Relaxed structures from a DFT study of a free-standing 0.68 nm thick (110) film of Ir (Fm-3m); 5 atomic layers, with 9.5 F atoms/nm² adsorbed in an ordered layer on the top face

They can include metastable forms, forms that only their symmetry keeps from distorting, and reference structures, such as a clean host or a free molecule. Many lattices were held, and may come from another functional.

A film (1 F and 5 Ir atoms), relaxed in PBEsol:
6
Lattice="2.724 0 0 0 3.8524 0 0 0 20.4" pbc="T T F"
Ir 0.004 0.218 7.448
Ir 1.368 2.144 8.538
Ir 0.005 0.217 10.061
Ir 1.368 2.144 11.373
Ir 0.005 0.217 12.634
F 1.367 0.217 14.243

A film (1 F and 5 Ir atoms), relaxed in PBEsol:
6
Lattice="2.724 0 0 0 3.8524 0 0 0 20.4" pbc="T T F"
Ir 0.048 0.036 7.575
Ir 1.41 1.959 8.69
Ir 0.048 0.029 10.186
Ir 1.41 1.996 11.56
Ir 0.048 0.005 12.775
F 0.048 0.809 14.49

A film (1 F and 5 Ir atoms), relaxed in r2SCAN:
6
Lattice="2.724 0 0 0 3.8524 0 0 0 20.4" pbc="T T F"
Ir 0.048 0.024 7.556
Ir 1.41 1.948 8.669
Ir 0.048 0.013 10.189
Ir 1.41 1.986 11.578
Ir 0.048 3.846 12.798
F 0.048 0.871 14.485

A film (1 F and 5 Ir atoms, net moment 1.1 μB), relaxed in r2SCAN:
6
Lattice="2.724 0 0 0 3.8524 0 0 0 20.4" pbc="T T F"
Ir 0.048 0.023 7.55
Ir 1.41 1.949 8.678
Ir 0.048 0.009 10.189
Ir 1.41 1.989 11.576
Ir 0.048 3.849 12.797
F 0.048 0.87 14.486

A film (1 F and 5 Ir atoms), relaxed in PBEsol:
6
Lattice="2.724 0 0 0 3.8524 0 0 0 20.4" pbc="T T F"
Ir 0.009 0.004 7.575
Ir 1.371 1.931 8.688
Ir 0.009 0.004 10.205
Ir 1.371 1.931 11.579
Ir 0.009 0.004 12.801
F 0.009 0.004 14.694

A film (1 F and 5 Ir atoms), relaxed in r2SCAN:
6
Lattice="2.724 0 0 0 3.8524 0 0 0 20.4" pbc="T T F"
Ir 0.009 0.004 7.544
Ir 1.371 1.931 8.662
Ir 0.009 0.004 10.205
Ir 1.371 1.931 11.596
Ir 0.009 0.004 12.82
F 0.009 0.004 14.715

A film (1 F and 5 Ir atoms, net moment 1.2 μB), relaxed in r2SCAN:
6
Lattice="2.724 0 0 0 3.8524 0 0 0 20.4" pbc="T T F"
Ir 0.009 0.004 7.536
Ir 1.371 1.931 8.679
Ir 0.009 0.004 10.201
Ir 1.371 1.931 11.596
Ir 0.009 0.004 12.818
F 0.009 0.004 14.712
